Relaxed structures: amorphous Zn35Si33B32 oxide

A learned potential made each cell by melting and quenching, and DFT then relaxed it at 0 K.

A cell of the glass, with its volume free (B12O58Si13Zn14), relaxed in r2SCAN+rVV10:
97
Lattice="10.8335 0 0 0 10.8335 0 0 0 10.8335" pbc="T T T"
Si 6.303 2.457 0.09
B 9.398 7.316 0.323
O 10.165 2.66 0.41
O 2.529 3.923 0.389
O 4.929 3.199 0.533
O 7.527 3.409 0.516
O 3.435 10.69 0.503
O 6.287 0.953 0.601
O 5.97 9.081 0.62
O 0.341 4.942 1.198
B 2.982 9.762 1.408
O 1.649 9.501 1.468
B 7.709 4.223 1.628
Zn 5.03 5.745 1.607
O 9.084 7.439 1.609
Si 10.32 3.646 1.7
O 6.766 5.036 2.12
O 8.949 4.34 2.168
Si 5.462 8.885 2.178
O 3.86 9.114 2.242
Zn 6.836 0.682 2.421
O 3.485 5.478 2.526
Zn 7.643 6.768 2.521
B 0.932 8.946 2.538
O 5.845 7.384 2.592
O 10.559 9.637 2.737
O 8.174 1.862 2.874
O 0.144 2.864 2.929
O 6.16 9.947 3.224
O 1.351 7.957 3.313
O 2.588 3.56 3.631
B 3.048 4.894 3.627
B 8.731 1.665 4.057
Si 1.227 2.892 4.143
Si 10.041 9.905 4.218
O 9.465 0.578 4.428
O 1.496 1.339 4.534
O 8.878 8.885 4.713
O 6.135 1.468 4.802
O 2.911 5.547 4.858
Zn 1.821 7.114 4.851
Zn 5.928 10.449 5.136
O 8.507 2.599 5.16
O 0.48 9.821 5.256
O 0.567 3.673 5.424
Si 6.915 2.498 5.727
Si 1.189 0.361 5.774
O 6.685 6.663 5.823
O 6.317 3.998 5.969
B 8.568 8.778 6.058
Zn 2.102 4.617 6.403
O 4.821 9.474 6.385
O 2.574 0.018 6.509
Zn 10.115 2.716 6.476
O 7.561 9.733 6.504
O 0.142 1.01 6.819
Si 6.621 5.383 6.769
O 1.261 6.424 6.778
Zn 5.742 7.888 6.892
O 9.194 7.968 6.887
O 2.679 8.259 6.941
O 7.224 1.894 7.23
O 2.796 3.065 7.201
Si 3.435 9.699 7.226
O 4.865 1.847 7.481
B 1.647 7.502 7.49
O 7.959 5.137 7.709
B 3.687 2.407 7.894
O 5.494 5.908 7.93
B 6.101 1.565 8.128
Si 7.391 9.889 8.187
Zn 8.675 6.952 8.32
Zn 10.201 0.282 8.381
O 9.646 2.595 8.525
O 6.239 0.172 8.59
Zn 7.957 3.445 8.587
O 6.716 8.447 8.574
O 1.051 7.975 8.652
O 3.597 10.033 8.79
O 8.764 10.162 8.925
O 4.115 4.57 9.218
B 5.025 5.584 9.219
O 6.38 2.516 9.286
O 3.448 2.15 9.356
O 0.67 4.059 9.514
O 0.697 1.196 9.56
Si 10.764 2.62 9.734
Zn 2.39 0.397 9.831
B 0.835 7.345 9.85
O 1.729 6.345 10.207
O 8.467 6.856 10.202
Si 3.738 3.443 10.312
Zn 5.12 10.433 10.292
O 5.399 6.181 10.375
Zn 6.68 7.646 10.398
O 10.638 7.682 10.645
Si 1.329 4.893 10.77

A cell of the glass, with its volume free (B14O61Si13Zn14), relaxed in r2SCAN+rVV10:
102
Lattice="10.9342 0 0 0 10.9342 0 0 0 10.9342" pbc="T T T"
Zn 1.683 3.27 0.186
O 3.925 6.062 0.223
O 10.767 7.646 0.328
O 2.205 7.654 0.329
B 2.58 6.296 0.36
O 8.905 9.722 0.351
O 10.48 3.321 0.475
O 1.635 5.321 0.517
Zn 10.664 5.636 0.514
Zn 3.608 9.053 0.775
O 6.46 4.17 0.95
Zn 7.404 5.934 1.12
Si 9.946 8.834 1.073
O 1.963 1.537 1.169
O 6.093 1.598 1.35
O 3.926 10.662 1.839
Si 6.788 2.949 1.905
O 8.39 2.768 1.974
Si 9.935 3.282 2.029
O 0.103 9.745 2.086
Si 3.047 1.02 2.247
Zn 0.369 0.744 2.258
O 9.986 4.902 2.429
O 4.572 8.139 2.421
O 9.359 8.138 2.488
O 3.888 2.179 3.019
O 10.723 2.332 3.012
O 7.89 5.805 3.023
O 2.007 0.459 3.446
O 6.219 3.318 3.417
B 9.21 5.632 3.361
O 4.721 5.899 3.378
B 4.596 7.257 3.45
Si 10.302 9.06 3.467
Zn 4.777 9.802 3.457
O 9.642 10.364 4.126
Si 4.9 2.658 4.185
Zn 6.409 5.373 4.176
O 1.477 5.842 4.152
O 9.765 6.043 4.529
O 0.261 8.205 4.471
Zn 3.154 5.264 4.608
O 4.579 7.858 4.727
B 2.291 10.878 4.711
O 6.216 10.19 4.758
Si 0.341 6.605 4.938
O 3.477 10.323 4.933
B 6.531 0.557 4.961
O 5.489 1.46 5.074
O 7.8 1.025 5.15
O 4.264 3.738 5.176
Si 9.14 0.182 5.475
O 1.273 0.042 5.617
B 0.644 1.195 6.003
O 10.221 1.262 6.014
B 4.455 7.346 6.041
O 6.692 5.482 6.083
O 3.845 6.166 6.244
Zn 4.811 9.976 6.275
O 1.382 2.266 6.441
O 7.822 7.595 6.381
O 0.528 6.613 6.554
O 8.9 10.007 6.593
Zn 4.972 4.685 6.804
B 7.381 6.378 6.856
O 4.954 8.152 7.013
Si 8.507 8.678 7.411
Si 2.039 2.528 7.889
O 2.654 4.013 8.012
O 9.862 8.079 8.04
O 3.304 1.531 8.142
Si 10.925 6.853 8.062
O 5.087 10.57 8.078
O 7.602 6.144 8.205
O 10.135 5.479 8.508
O 0.949 0.085 8.579
O 4.901 4.275 8.637
O 7.54 9.173 8.609
Zn 5.65 8.734 8.763
Si 4.108 0.459 9.04
B 0.157 1.133 9.021
O 0.83 2.365 9.019
B 3.622 3.941 9.058
Si 8.656 5.366 9.191
O 1.086 7.227 9.186
O 8.003 3.89 9.313
O 9.826 1.009 9.416
B 1.627 10.244 9.494
O 2.98 10.373 9.704
Zn 8.359 10.571 9.708
Zn 6.123 4.42 10.034
Zn 8.922 2.509 10.238
O 4.935 0.984 10.325
O 7.327 1.217 10.282
O 3.365 3.451 10.254
O 0.918 9.407 10.266
B 1.023 7.988 10.428
O 4.751 8.222 10.368
O 6.196 6.393 10.601
O 8.857 5.889 10.728
B 4.951 6.908 10.736
B 6.14 1.241 10.93

A cell of the glass, with its volume free (B12O58Si13Zn14), relaxed in r2SCAN+rVV10:
97
Lattice="10.914 0 0 0 10.914 0 0 0 10.914" pbc="T T T"
Zn 5.017 4.174 0.109
Si 10.795 5.124 0.085
Zn 7.923 4.174 0.233
O 5.73 9.17 0.303
O 8.377 10.562 0.282
O 3.944 5.812 0.483
B 8.906 6.778 0.605
O 0.645 0.59 0.721
O 6.594 2.954 0.653
Zn 5.165 7.31 0.685
B 2.265 8.064 0.821
O 8.646 8.065 0.811
O 1.214 7.296 1.134
O 5.609 0.689 1.397
O 8.29 5.81 1.42
Si 8.577 9.543 1.494
O 1.616 2.611 1.583
O 0.202 5.191 1.643
O 3.423 8.09 1.617
B 3.523 5.233 1.67
Si 5.759 10.03 1.702
B 0.993 1.451 1.775
O 4.164 4.077 2.074
B 1.14 6.241 2.176
O 6.209 6.804 2.188
Zn 6.241 2.265 2.385
O 2.423 5.595 2.442
B 7.441 6.457 2.449
O 7.189 9.633 2.464
B 3.427 9.068 2.597
O 9.758 9.669 2.58
O 4.624 9.687 2.82
Zn 2.513 3.51 3.009
O 0.621 1.031 3.064
O 2.257 9.417 3.155
Zn 0.427 8.691 3.254
O 0.479 6.786 3.357
Zn 9.82 5.74 3.57
O 8.137 6.768 3.585
O 9.515 3.905 3.833
O 6.994 2.715 3.966
Zn 9.413 10.779 4.145
Zn 1.912 0.095 4.187
Zn 0.107 2.601 4.178
Zn 6.958 8.272 4.229
Si 8.414 2.967 4.632
O 9.342 1.623 4.805
O 1.793 3.273 4.762
O 3.498 0.863 4.929
O 5.292 7.733 4.86
O 0.213 10.027 4.936
O 8.092 9.53 5.243
B 4.201 10.896 5.712
O 3.657 9.648 5.874
Zn 2.853 2.431 5.996
O 8.225 3.693 6.089
Si 4.413 8.205 6.074
B 0.008 9.351 6.114
O 5.433 0.265 6.251
O 0.714 8.206 6.289
O 3.192 7.209 6.486
Si 8.367 9.938 6.779
O 9.963 9.758 7.018
O 7.842 0.515 7.131
Si 1.763 7.409 7.201
Si 6.279 0.937 7.444
O 6.202 2.563 7.393
O 5.376 8.401 7.385
Si 7.403 3.642 7.454
O 1.119 5.952 7.465
O 3.485 1.656 7.551
O 6.879 5.144 7.79
B 6.511 8.146 8.021
O 7.62 9 7.959
O 10.898 3.701 8.185
O 2.653 3.965 8.267
Si 1.246 4.706 8.453
O 1.943 8.188 8.6
O 8.357 3.14 8.696
Si 3.146 2.501 8.864
O 6.028 0.394 8.972
B 6.668 5.808 8.978
O 6.601 7.182 8.982
Si 9.877 2.938 9.179
O 1 10.292 9.25
O 10.269 1.411 9.435
B 1.699 9.153 9.518
O 1.898 1.84 9.658
O 4.354 2.741 9.895
Zn 7.113 9.985 9.916
Si 0.75 0.783 10.037
O 1.136 5.149 10.012
O 6.562 5.211 10.175
Zn 5.731 1.519 10.516
O 9.756 6.324 10.559
O 9.868 3.761 10.654
O 2.258 8.992 10.754

A cell of the glass, with its volume free (B12O57Si13Zn13), relaxed in r2SCAN+rVV10:
95
Lattice="10.4129 0 0 0 10.4129 0 0 0 10.4129" pbc="T T T"
O 3.746 0.183 0.057
O 6.27 5.282 0.094
Si 4.81 4.588 0.168
O 4.547 8.043 0.314
O 0.117 5.035 0.357
O 6.305 9.954 0.396
O 7.844 1.329 0.505
B 2.476 0.155 0.607
O 1.944 7.282 0.61
O 8.119 6.699 0.682
B 6.76 0.689 1.049
B 9.867 4.395 1.405
O 10.259 3.084 1.534
O 4.255 4.33 1.665
Zn 4.72 2.4 1.762
O 2.328 9.924 1.796
O 6.074 1.157 2.126
B 8.184 6.308 2.072
Zn 5.583 7.733 2.105
O 8.972 5.049 2.199
O 6.72 6.1 2.495
O 0.482 0.673 2.716
Si 10.223 2.113 2.83
B 1.359 10.024 2.782
O 3.033 2.303 2.916
Zn 2.707 4.183 2.928
O 8.718 7.362 2.948
O 6.824 8.921 2.954
O 8.684 1.915 3.22
B 8.095 8.545 3.292
O 6.699 3.663 3.519
O 4.16 7.631 3.481
O 2.43 5.942 3.586
B 3.743 6.351 3.714
Si 6.267 5.197 3.778
O 1.406 9.148 3.826
O 0.545 3.1 3.923
Zn 6.15 0.069 4.012
O 4.662 5.366 4.021
O 8.725 9.454 4.125
O 4.169 0.311 4.193
Si 7.734 2.668 4.282
Si 3.397 1.717 4.404
Zn 3.245 9.08 4.4
Zn 1.111 7.072 4.638
O 4.463 2.8 5.012
O 6.92 1.55 5.068
O 10.389 5.435 5.125
O 7.025 5.751 5.061
Si 10.31 3.839 5.227
O 8.745 3.403 5.349
B 9.457 9.203 5.261
Zn 8.765 6.488 5.362
O 2.214 1.61 5.509
O 10.031 7.999 5.531
O 6.215 9.711 6.082
O 2.325 6.798 6.266
O 9.399 10.121 6.292
Zn 7.676 0.571 6.541
O 0.814 3.404 6.496
O 3.67 9.084 6.458
Si 4.54 2.815 6.629
B 1.884 2.358 6.712
Zn 6.28 5.693 6.88
Si 4.955 10.036 7.003
O 3.051 3.321 7.101
Zn 1.98 5.052 7.099
O 7.922 6.826 7.129
O 4.698 1.25 7.164
O 5.73 3.735 7.214
O 4.784 6.712 7.243
Si 3.467 7.551 7.151
O 1.575 1.518 7.825
Zn 9.677 9.051 7.846
O 7.545 1.351 8.325
B 8.588 6.572 8.261
O 5.166 9.508 8.526
O 9.657 7.324 8.642
O 2.893 7.855 8.662
Zn 6.259 2.632 8.753
O 1.19 5.412 8.786
O 8.048 5.534 9.035
Si 1.039 1.891 9.298
O 9.84 2.065 9.326
O 9.194 9.918 9.426
Si 8.64 0.982 9.509
O 1.613 3.313 9.848
B 0.997 4.523 9.758
O 3.804 5.643 9.87
O 5.004 3.049 10.073
Zn 0.352 6.966 10.097
Si 3.219 7.144 10.09
Si 4.925 9.554 10.102
B 7.473 5.842 10.241
O 1.454 0.755 10.378

A cell of the glass, with its volume free (B14O61Si13Zn14), relaxed in r2SCAN+rVV10:
102
Lattice="10.9746 0 0 0 10.9746 0 0 0 10.9746" pbc="T T T"
O 1.141 2.095 0.125
B 2.481 2.125 0.216
B 7.53 3.469 0.221
Zn 5.497 6.065 0.614
O 7.066 0.231 0.717
Zn 10.247 2.044 0.738
O 6.967 2.632 1.116
O 3.354 2.744 1.06
O 2.333 7.354 1.075
B 6.952 1.322 1.512
O 3.833 5.302 1.639
O 6.89 6.644 1.635
Si 3.244 6.73 2.242
Si 3.41 3.8 2.295
O 9.546 1.545 2.376
B 7.847 6.492 2.505
O 4.481 7.725 2.569
O 1.841 3.856 2.739
O 6.616 1.138 2.828
O 8.71 7.533 2.8
O 8.044 5.251 3.19
O 5.384 9.75 3.315
O 4.487 3.533 3.4
B 10.051 1.876 3.546
O 2.522 6.352 3.612
B 4.921 8.498 3.609
O 10.953 2.867 3.817
B 1.243 3.414 3.886
O 0.14 7.187 3.883
Si 6.219 10.972 3.948
Si 9.708 7.936 3.981
O 9.921 9.549 4.062
Zn 5.912 2.71 4.185
O 2.153 8.851 4.239
B 7.628 4.902 4.414
Si 1.611 7.33 4.534
O 7.565 10.409 4.627
O 9.549 1.206 4.725
O 5.385 0.965 4.933
O 7.523 3.609 4.856
O 4.922 8.023 4.913
Si 9.119 10.611 4.983
O 1.624 0.446 5.144
O 1.876 3.475 5.085
O 7.212 5.934 5.316
O 9.096 7.462 5.418
Si 2.011 9.93 5.47
O 1.781 6.757 6.032
B 7.996 6.942 5.99
Zn 1.189 1.958 6.141
Zn 8.751 2.625 6.121
Zn 2.341 4.895 6.265
O 0.814 9.186 6.307
O 3.386 9.727 6.317
Si 4.712 8.803 6.389
Zn 5.607 6.185 6.49
O 9.432 10.352 6.564
Zn 5.665 0.537 6.805
O 10.538 2.99 6.753
O 4.254 4.73 6.754
O 5.956 9.649 6.88
O 7.348 1.498 6.964
O 7.507 7.249 7.182
O 4.566 7.548 7.424
Si 10.676 9.658 7.363
O 0.796 4.896 7.583
B 10.964 3.831 7.775
Zn 0.785 6.843 7.8
B 4.808 4.318 7.923
O 4.206 0.816 8.014
O 1.888 2.227 8.009
O 10.264 8.25 8.108
O 6.044 4.944 8.218
B 7.547 1.816 8.271
O 0.426 10.633 8.433
O 8.32 2.904 8.453
Si 3.361 2.036 8.621
O 4.277 3.384 8.747
Zn 8.44 8.061 8.736
O 10.535 3.482 9.087
O 8.732 5.09 9.052
Zn 5.477 8.01 9.085
Zn 0.361 1.498 9.237
O 6.904 1.144 9.282
B 9.134 3.705 9.35
Si 7.182 5.406 9.331
O 1.635 7.326 9.47
Zn 3.987 10.572 9.559
O 7.031 6.97 9.696
O 8.351 9.865 9.795
Zn 0.897 9.245 9.877
O 5.73 9.797 9.87
Si 7.002 10.748 10.134
O 3.184 1.436 10.157
O 9.727 0.777 10.296
O 4.298 6.993 10.343
O 2.848 9.316 10.347
B 9.598 10.396 10.424
Si 2.825 7.671 10.511
O 6.729 4.494 10.663
O 8.84 3.358 10.788
O 10.399 9.503 10.973

A cell of the glass, with its volume free (B12O58Si13Zn14), relaxed in r2SCAN+rVV10:
97
Lattice="10.7533 0 0 0 10.7533 0 0 0 10.7533" pbc="T T T"
Si 4.761 3.602 0.153
B 1.247 10.086 0.289
O 7.199 0.892 0.392
O 4.754 5.206 0.465
Zn 1.877 7.573 0.556
O 6.877 6.594 0.68
Zn 3.653 0.159 0.893
Zn 8.691 6.585 0.996
O 2.34 9.481 1.137
O 0.161 10.611 1.053
Zn 9.591 9.32 1.339
O 4.471 2.85 1.54
Si 5.648 6.095 1.557
O 4.606 7.407 1.729
Si 6.841 0.184 1.783
O 5.459 9.974 1.776
O 9.045 4.899 1.974
O 8.017 9.943 2.132
O 1.016 7.313 2.31
O 2.856 1.086 2.508
Zn 0.842 0.856 2.551
O 9.392 7.748 2.598
Si 5.152 8.607 2.682
Si 3.619 2.483 2.853
O 5.867 5.304 2.929
O 6.613 1.272 2.959
B 10.58 7.174 2.991
B 8.758 4.356 3.062
Zn 1.922 8.939 3.079
O 0.37 2.602 3.182
O 2.553 3.665 3.201
B 1.278 3.486 3.638
O 6.309 8.054 3.637
O 3.818 9.015 3.599
O 0.37 9.898 3.694
Zn 8.042 8.809 3.755
O 4.585 2.334 4.156
O 8.583 3.77 4.187
O 10.486 6.47 4.155
Si 5.829 1.305 4.389
Zn 5.492 5.993 4.614
B 3.988 9.98 4.645
O 5.22 10.574 4.674
O 0.845 4.189 4.786
O 8.696 10.256 4.851
Zn 10.114 2.726 5.078
Si 10.311 10.303 5.051
Si 0.688 5.771 5.238
O 2.127 6.484 5.203
O 0.211 1.029 5.421
O 2.936 10.179 5.393
O 6.806 1.624 5.625
O 4.396 6.856 5.838
Zn 7.511 3.422 5.958
O 6.171 4.723 6.106
B 3.116 6.776 6.149
Zn 1.872 0.526 6.345
O 10.591 9.366 6.341
Zn 7.54 10.704 6.536
O 10.636 5.714 6.599
O 9.197 2.922 6.816
O 4.346 3.625 7.219
B 5.363 4.602 7.229
O 6.721 9.149 7.188
O 2.672 6.97 7.46
O 9.299 0.383 7.586
B 10.358 9.962 7.629
B 10.079 6.07 7.822
O 2.501 1.874 8.006
O 0.934 10.61 7.969
Si 9.421 1.949 8.102
O 2.036 4.53 8.145
O 8.789 6.002 8.06
B 5.772 8.993 8.119
Si 3.16 3.377 8.287
O 5.581 5.334 8.342
Zn 7.147 6.67 8.354
O 4.764 9.913 8.462
O 6.277 0.999 8.629
Si 1.876 6.104 8.57
O 9.851 9.039 8.564
O 0.294 6.403 8.791
Si 1.335 1.098 8.933
O 0.092 2.127 8.889
O 5.796 7.857 8.921
B 5.139 0.303 9.104
O 8.35 2.334 9.237
Zn 4.559 6.539 9.545
B 10.309 8.584 9.737
O 3.579 3.382 9.838
Si 6.954 1.848 9.862
O 2.646 6.473 9.963
O 4.608 0.823 10.212
O 0.857 8.943 10.174
O 1.849 0.508 10.322
O 6.201 3.197 10.326
O 9.501 7.962 10.647
